Relaxed point defects in La2C3N6 (C2/m)

Each is one defect in a periodic cell, named by the atoms that it adds and removes. Nearby atoms may have rearranged, and its site needn't be the most stable one. Unless it was free, the lattice is the bulk crystal's, which may come from another functional.

N in place of one La atom (C15La9N31, charge -3, atomic moments summing to 0.7 μB), loosely relaxed in r2SCAN:
55
Lattice="7.579 -6.1268 -0.0077 -0.6179 -8.169 5.333 -6.9611 -6.1268 -5.3253" pbc="T T T"
C -4.293 -8.248 -4.946
N -1.557 -10.258 -4.604
N 0.729 -13.298 -4.212
N -4.063 -8.475 -3.766
N 0.37 -13.97 -3.184
La -1.608 -12.286 -3.063
La -1.713 -8.12 -3.004
La -5.344 -10.03 -2.324
La 2.336 -8.131 -2.28
N 4.964 -8.101 -1.784
N -2.688 -14.238 -1.723
N -2.675 -10.164 -1.732
N -2.371 -6.05 -1.702
N -0.097 -16.327 -1.181
N -0.003 -8.111 -1.173
N 0.023 -3.948 -1.246
N -0.279 -11.972 -1.12
N -5.185 -12.164 -0.807
N 2.504 -6.035 -0.7
N 2.542 -14.515 -0.575
N 2.527 -9.901 -0.633
C -2.558 -14.25 -0.489
C -2.497 -10.125 -0.506
C 4.962 -8.135 -0.547
C -2.499 -6.061 -0.48
C -0.056 -16.276 0.039
C 0.008 -8.072 0.049
C -0.01 -4.181 -0.04
C -0.192 -0.488 0.035
C -0.084 -12.092 0.063
C -4.994 -12.027 0.398
C 2.606 -6.047 0.515
C 2.602 -14.358 0.612
C 2.579 -10.026 0.56
N -2.477 -14.268 0.723
N -2.346 -10.082 0.703
N 4.924 -8.168 0.666
N -2.621 -6.074 0.741
N -0.04 -4.401 1.164
N -0.029 -16.227 1.268
N 0.049 -12.208 1.296
N 0.012 -8.036 1.279
N -4.768 -11.879 1.594
N 2.74 -6.054 1.747
N 2.674 -10.13 1.809
N 2.705 -14.217 1.857
La 5.274 -10.115 2.237
La -2.304 -12.204 2.257
La -2.338 -8.078 2.287
La 1.735 -12.173 3.023
La 1.701 -8.066 3.09
N 4.365 -12.161 3.636
N -0.675 -8.24 4.207
N 1.853 -10.09 4.521
C 4.591 -12.23 4.857

N in place of one C atom (C14La10N31, charge +1), loosely relaxed in r2SCAN:
55
Lattice="7.579 -6.1268 -0.0077 -0.6179 -8.169 5.333 -6.9611 -6.1268 -5.3253" pbc="T T T"
C -4.432 -8.134 -4.822
N -1.804 -10.274 -4.624
N 0.679 -12.258 -4.161
N -4.297 -8.157 -3.586
La -1.671 -8.181 -3.068
La -1.749 -12.248 -3.012
La -5.29 -10.217 -2.267
La 2.299 -8.17 -2.268
La 2.403 -12.261 -2.195
N -2.691 -10.216 -1.752
N -2.66 -14.299 -1.742
N 4.927 -8.138 -1.75
N -2.621 -6.134 -1.747
N 0.028 -12.231 -1.272
N -0.015 -16.366 -1.216
N -0.018 -8.209 -1.189
N -0.02 -4.053 -1.24
N 2.491 -14.306 -0.709
N -5.137 -12.31 -0.704
N 2.546 -10.211 -0.703
N 2.464 -6.112 -0.712
C -2.541 -14.305 -0.501
C -2.593 -10.214 -0.514
C 5.051 -8.126 -0.512
C -2.524 -6.124 -0.509
C 0.006 -16.366 0.012
C 0.024 -12.222 -0.039
C -0.019 -8.202 0.038
C 0 -4.057 -0.012
C 2.528 -14.3 0.507
C -5.048 -12.298 0.511
C 2.597 -10.211 0.513
C 2.545 -6.118 0.5
N -2.46 -14.311 0.711
N -2.542 -10.214 0.701
N 5.142 -8.115 0.703
N -2.487 -6.118 0.707
N 0.025 -16.37 1.24
N 0.023 -12.215 1.189
N 0.022 -4.057 1.216
N -0.023 -8.194 1.271
N 2.624 -14.29 1.745
N -4.924 -12.287 1.749
N 2.665 -6.126 1.74
N 2.696 -10.208 1.751
La -2.4 -8.162 2.191
La -2.303 -12.25 2.256
La 5.296 -10.209 2.262
La 1.75 -8.173 3.004
La 1.684 -12.244 3.066
N 4.301 -12.267 3.585
N -0.674 -8.165 4.16
N 1.808 -10.15 4.622
C 4.436 -12.29 4.82
N -0.616 -8.17 5.332

La in place of one N atom (C15La11N29, charge +2), loosely relaxed in r2SCAN:
55
Lattice="7.579 -6.1268 -0.0077 -0.6179 -8.169 5.333 -6.9611 -6.1268 -5.3253" pbc="T T T"
C -4.419 -8.139 -4.851
N -1.971 -10.231 -4.627
N 0.613 -12.187 -4.13
N -4.272 -8.144 -3.617
La -1.669 -12.229 -3.111
La -1.752 -8.278 -2.946
La 2.357 -12.203 -2.371
La -5.241 -10.265 -2.365
La 2.251 -8.203 -2.179
N -2.615 -6.123 -1.83
N -2.681 -10.259 -1.721
N 4.863 -8.085 -1.664
N -2.529 -14.271 -1.329
N -0.012 -16.651 -1.204
N 0.011 -11.958 -1.206
N -0.047 -8.27 -1.178
N -0.048 -3.953 -1.201
N 2.569 -14.304 -0.81
N -5.064 -12.245 -0.73
N 2.576 -10.236 -0.695
N 2.424 -6.122 -0.713
C -2.552 -6.135 -0.585
C -2.631 -10.21 -0.478
C 4.987 -8.132 -0.425
C -2.535 -14.453 -0.156
C -0.054 -16.848 0.016
C -0.058 -11.752 0.011
C -0.055 -8.225 0.047
C -0.035 -4.078 0.018
La 0.102 -14.302 0.079
C 2.652 -14.293 0.425
C -4.99 -12.24 0.483
C 2.602 -10.205 0.523
C 2.538 -6.167 0.498
N -2.545 -6.152 0.633
N -2.62 -10.16 0.736
N 5.074 -8.183 0.787
N -0.066 -16.66 1.244
N -0.121 -11.944 1.238
N -0.023 -4.203 1.237
N -0.066 -8.18 1.274
N 2.45 -14.287 1.649
N -4.879 -12.235 1.725
N 2.686 -6.206 1.735
N 2.671 -10.179 1.765
La 5.26 -10.322 2.203
La -2.356 -8.127 2.29
La -2.394 -12.072 2.434
La 1.639 -12.191 3.114
La 1.59 -8.177 3.051
N 4.227 -12.254 3.576
N -0.683 -8.112 4.082
N 1.821 -10.172 4.596
C 4.32 -12.266 4.815
C 6.925 -14.235 5.303

La in place of one N atom (C15La11N29, charge +4), loosely relaxed in r2SCAN:
55
Lattice="7.579 -6.1268 -0.0077 -0.6179 -8.169 5.333 -6.9611 -6.1268 -5.3253" pbc="T T T"
C 0.288 -12.106 -5.121
C -4.49 -8.07 -4.825
N -2.038 -10.104 -4.632
N -4.559 -7.925 -3.579
La 0.553 -14.152 -3.308
La -1.998 -12.103 -3.16
La -1.617 -8.106 -3.116
La 2.29 -8.127 -2.34
La -5.189 -10.456 -2.063
N -2.667 -14.263 -1.843
La 2.752 -12.035 -1.776
N -2.661 -10.167 -1.775
N -2.348 -6.057 -1.756
N 5.009 -8.185 -1.715
N 0.102 -12.414 -1.569
N -0.006 -15.971 -1.384
N 0.01 -8.208 -1.223
N 0.01 -4.117 -1.241
N 2.485 -14.342 -0.777
N 2.472 -6.144 -0.722
C -2.567 -14.269 -0.597
N -5.062 -12.392 -0.626
N 2.563 -9.922 -0.606
C -2.563 -10.176 -0.532
C 5.194 -8.207 -0.501
C -2.336 -6.118 -0.514
C 0.067 -12.348 -0.317
C -0.007 -16.082 -0.144
C -0.009 -8.227 0.007
C 0.036 -4.177 -0.023
C 2.546 -14.327 0.445
C 2.465 -6.168 0.487
N -2.508 -14.28 0.618
C -5.01 -12.375 0.594
C 2.541 -10.072 0.599
N -2.543 -10.196 0.68
N 5.372 -8.212 0.722
N -2.511 -6.169 0.687
N 0.086 -12.277 0.899
N 0.021 -16.241 1.065
N -0.034 -8.241 1.243
N 0.052 -4.178 1.222
N 2.67 -14.297 1.678
N 2.541 -6.189 1.737
N -4.918 -12.341 1.828
N 2.591 -10.251 1.822
La -2.201 -12.24 2.126
La -2.342 -8.21 2.235
La 5.09 -10.355 2.325
La 1.652 -12.319 3.004
La 1.659 -8.22 3.075
N 4.243 -12.337 3.579
N -0.711 -7.977 4.395
N 1.873 -10.264 4.631
C 4.287 -12.236 4.814

La in place of one N atom (C15La11N29, charge -2), relaxed in r2SCAN:
55
Lattice="7.579 -6.1268 -0.0077 -0.6179 -8.169 5.333 -6.9611 -6.1268 -5.3253" pbc="T T T"
C 0.542 -12.254 -5.263
C -4.419 -8.149 -4.838
N -1.986 -10.323 -4.539
N 0.585 -12.292 -4.039
N -4.234 -8.109 -3.608
La -1.668 -8.249 -3.07
La -1.835 -12.422 -2.746
La -5.255 -10.2 -2.353
La 2.356 -12.214 -2.327
La 2.314 -8.203 -2.231
N -3.098 -14.332 -1.866
N -2.614 -6.17 -1.765
N -2.704 -10.16 -1.672
N 4.889 -8.101 -1.727
N 0.155 -16.789 -1.209
N 0.173 -11.823 -1.153
N -0.003 -8.294 -1.235
N -0.102 -3.966 -1.165
C -2.128 -14.332 -0.937
N 2.589 -14.278 -0.738
N -4.973 -12.198 -0.733
N 2.677 -10.188 -0.739
N 2.391 -6.163 -0.741
C 5.007 -8.113 -0.48
C -2.549 -6.142 -0.517
C -2.641 -10.148 -0.434
C 0.106 -16.926 0.013
La -0.058 -14.316 0.015
C -0.058 -8.237 -0.009
C 0.055 -11.709 0.066
C -0.101 -3.993 0.065
C 2.658 -14.27 0.489
C -4.916 -12.256 0.475
C 2.611 -10.257 0.482
C 2.463 -6.116 0.475
N 5.078 -8.131 0.726
N -2.534 -6.118 0.699
N -2.616 -10.139 0.783
N 0.043 -16.782 1.239
N -0.106 -8.179 1.214
N -0.071 -11.882 1.286
N -0.087 -4.023 1.286
N 2.536 -14.268 1.724
N -4.846 -12.301 1.721
N 2.571 -10.323 1.712
N 2.556 -6.072 1.705
La -2.347 -12.204 2.341
La -2.355 -8.092 2.333
La 5.117 -10.077 2.542
La 1.59 -12.25 3.129
La 1.642 -8.164 3.058
N 4.17 -12.28 3.666
N -0.725 -8.132 4.171
N 1.755 -10.241 4.621
C 4.283 -12.325 4.908

La in place of one N atom (C15La11N29, charge +3, atomic moments summing to 0.4 μB), loosely relaxed in r2SCAN:
55
Lattice="7.579 -6.1268 -0.0077 -0.6179 -8.169 5.333 -6.9611 -6.1268 -5.3253" pbc="T T T"
C -4.424 -8.139 -4.836
N -1.976 -10.214 -4.632
N 0.613 -12.211 -4.118
N -4.282 -8.152 -3.602
La -1.684 -12.196 -3.138
La -1.781 -8.295 -2.933
La 2.367 -12.188 -2.392
La -5.22 -10.298 -2.388
La 2.263 -8.21 -2.159
N -2.618 -6.108 -1.841
N -2.689 -10.268 -1.725
N 4.864 -8.09 -1.65
N -2.529 -14.256 -1.268
N -0.023 -16.623 -1.214
N 0.007 -11.978 -1.215
N -0.045 -8.236 -1.191
N -0.037 -4.004 -1.213
N 2.546 -14.307 -0.795
N -5.085 -12.247 -0.726
N 2.571 -10.242 -0.693
N 2.437 -6.118 -0.717
C -2.55 -6.139 -0.597
C -2.633 -10.214 -0.481
C 4.989 -8.137 -0.411
C -2.583 -14.452 -0.104
C -0.059 -16.836 0.002
C -0.059 -11.758 -0.002
C -0.053 -8.203 0.037
C -0.029 -4.083 0.011
La 0.131 -14.295 0.069
C 2.661 -14.299 0.435
C -5.001 -12.23 0.485
C 2.598 -10.21 0.526
C 2.544 -6.171 0.494
N -2.542 -6.174 0.62
N -2.614 -10.157 0.731
N 5.07 -8.191 0.802
N -0.068 -16.647 1.226
N -0.106 -11.943 1.222
N -0.023 -4.162 1.235
N -0.062 -8.177 1.263
N 2.47 -14.289 1.656
N -4.881 -12.219 1.727
N 2.692 -6.215 1.731
N 2.672 -10.184 1.767
La 5.246 -10.344 2.169
La -2.351 -8.14 2.292
La -2.406 -12.061 2.415
La 1.664 -12.177 3.142
La 1.596 -8.169 3.053
N 4.235 -12.252 3.571
N -0.677 -8.127 4.094
N 1.821 -10.161 4.61
C 4.323 -12.257 4.809
C 6.93 -14.257 5.312

La in place of one N atom (C15La11N29, charge +1, atomic moments summing to 0.5 μB), loosely relaxed in r2SCAN:
55
Lattice="7.579 -6.1268 -0.0077 -0.6179 -8.169 5.333 -6.9611 -6.1268 -5.3253" pbc="T T T"
C -4.502 -8.187 -4.843
N -1.957 -10.276 -4.631
N 0.592 -12.201 -4.12
N -4.337 -8.16 -3.613
La -1.738 -8.188 -3.1
La -1.697 -12.261 -3.021
La 2.33 -12.211 -2.367
La -5.242 -10.257 -2.368
La 2.244 -8.179 -2.188
N -2.665 -6.13 -1.813
N -2.685 -10.184 -1.733
N 4.888 -8.088 -1.673
N -2.45 -14.221 -1.27
N 0.027 -16.683 -1.231
N 0.059 -11.858 -1.218
N -0.068 -8.198 -1.199
N -0.064 -4.028 -1.219
N 2.476 -14.308 -0.771
N -5.015 -12.219 -0.709
N 2.59 -10.209 -0.675
N 2.432 -6.121 -0.695
C -2.574 -6.139 -0.572
C -2.619 -10.16 -0.493
C 4.996 -8.127 -0.432
C -2.684 -14.727 -0.16
La -0.115 -14.267 -0.052
C -0.03 -20.362 -0.013
C 0.017 -16.848 -0.005
C -0.002 -11.702 0.007
C -0.028 -8.183 0.029
C -0.048 -4.115 0.004
C 2.572 -14.303 0.458
C -4.964 -12.226 0.504
C 2.618 -10.191 0.542
C 2.54 -6.164 0.516
N -2.539 -6.144 0.647
N -2.591 -10.147 0.725
N 5.065 -8.172 0.782
N 0.008 -16.672 1.218
N -0.088 -11.91 1.226
N -0.032 -4.2 1.226
N 0.013 -8.169 1.26
N 2.48 -14.295 1.689
N -4.878 -12.231 1.747
N 2.689 -10.182 1.785
N 2.681 -6.2 1.751
La 5.27 -10.282 2.241
La -2.295 -8.133 2.277
La -2.371 -12.108 2.383
La 1.638 -12.226 3.102
La 1.677 -8.18 3.121
N 4.236 -12.265 3.571
N -0.643 -8.098 4.09
N 1.717 -10.253 4.607
C 4.331 -12.292 4.813

La in place of one N atom (C15La11N29, charge -1, atomic moments summing to 0.4 μB), loosely relaxed in r2SCAN:
55
Lattice="7.579 -6.1268 -0.0077 -0.6179 -8.169 5.333 -6.9611 -6.1268 -5.3253" pbc="T T T"
C 0.553 -12.242 -5.272
C -4.413 -8.135 -4.836
N -1.988 -10.307 -4.539
N 0.575 -12.265 -4.046
N -4.253 -8.113 -3.602
La -1.695 -8.246 -3.026
La -1.795 -12.372 -2.813
La 2.351 -12.216 -2.339
La -5.256 -10.225 -2.346
La 2.315 -8.203 -2.216
N -3.037 -14.338 -1.943
N -2.628 -6.159 -1.771
N -2.711 -10.167 -1.672
N 4.889 -8.084 -1.718
N 0.146 -16.787 -1.175
N -0.011 -8.271 -1.218
N -0.083 -3.967 -1.153
N 0.152 -11.836 -1.132
C -2.12 -14.337 -1.021
N 2.508 -14.281 -0.758
N 2.392 -6.16 -0.753
N -4.966 -12.237 -0.741
N 2.675 -10.191 -0.744
C 5.018 -8.113 -0.471
C -2.558 -6.144 -0.522
C -2.647 -10.148 -0.431
C 0.094 -16.922 0.044
C -0.055 -8.23 0.008
La -0.107 -14.318 0.089
C 0.045 -11.716 0.084
C -0.085 -4.013 0.076
C 2.605 -14.27 0.467
C -4.912 -12.27 0.468
C 2.617 -10.26 0.476
C 2.47 -6.117 0.463
N 5.104 -8.151 0.733
N -2.537 -6.133 0.694
N -2.623 -10.129 0.784
N -0.094 -8.193 1.232
N 0.016 -16.774 1.273
N -0.084 -11.883 1.306
N -0.076 -4.061 1.297
N 2.526 -14.266 1.7
N -4.842 -12.294 1.715
N 2.587 -10.326 1.707
N 2.573 -6.079 1.693
La -2.345 -8.104 2.343
La -2.363 -12.163 2.396
La 5.155 -10.134 2.489
La 1.642 -8.16 3.034
La 1.599 -12.224 3.143
N 4.178 -12.281 3.665
N -0.696 -8.132 4.163
N 1.792 -10.205 4.617
C 4.286 -12.318 4.907

C in place of one N atom (C16La10N29, charge -1), loosely relaxed in r2SCAN:
55
Lattice="7.579 -6.1268 -0.0077 -0.6179 -8.169 5.333 -6.9611 -6.1268 -5.3253" pbc="T T T"
C -4.41 -8.177 -4.825
N -1.875 -10.223 -4.613
N 0.659 -12.246 -4.113
N -4.317 -8.195 -3.589
La -1.672 -12.24 -3.069
La -1.707 -8.126 -3.027
La -5.276 -10.214 -2.263
La 2.317 -8.179 -2.293
La 2.372 -12.261 -2.233
N -2.666 -14.291 -1.782
N 4.902 -8.164 -1.754
N -2.673 -10.223 -1.749
C -2.655 -6.12 -1.747
N -0.03 -16.369 -1.243
N -0.02 -12.257 -1.22
N 0.017 -8.215 -1.23
N 0.037 -4.016 -1.227
N 2.418 -14.343 -0.703
N -5.096 -12.252 -0.714
N 2.439 -10.17 -0.696
N 2.472 -6.121 -0.71
C -2.538 -14.294 -0.545
C -2.566 -10.217 -0.51
C 5.025 -8.163 -0.52
C -2.552 -6.127 -0.455
C -0.007 -16.347 -0.015
C -7.567 -14.284 0
C 0.004 -12.263 0.007
C 0.025 -8.198 -0.004
C 0.033 -4.049 -0.002
C 2.512 -14.325 0.508
C -5.036 -12.243 0.503
C 2.523 -10.184 0.515
C 2.545 -6.128 0.505
N -2.455 -14.299 0.667
N -2.501 -10.213 0.705
N 5.109 -8.164 0.696
N -2.499 -6.137 0.793
N 0.02 -16.323 1.212
N 0.032 -12.268 1.235
N 0.038 -8.186 1.224
N 0.033 -4.078 1.226
N 2.643 -14.309 1.745
N -4.933 -12.234 1.738
N 2.659 -6.132 1.741
N 2.647 -10.194 1.753
La 5.266 -10.253 2.221
La -2.31 -8.149 2.237
La -2.304 -12.282 2.315
La 1.715 -12.239 3.043
La 1.693 -8.181 3.07
N 4.289 -12.255 3.594
N -0.631 -8.154 4.096
N 1.885 -10.2 4.616
C 4.4 -12.259 4.832
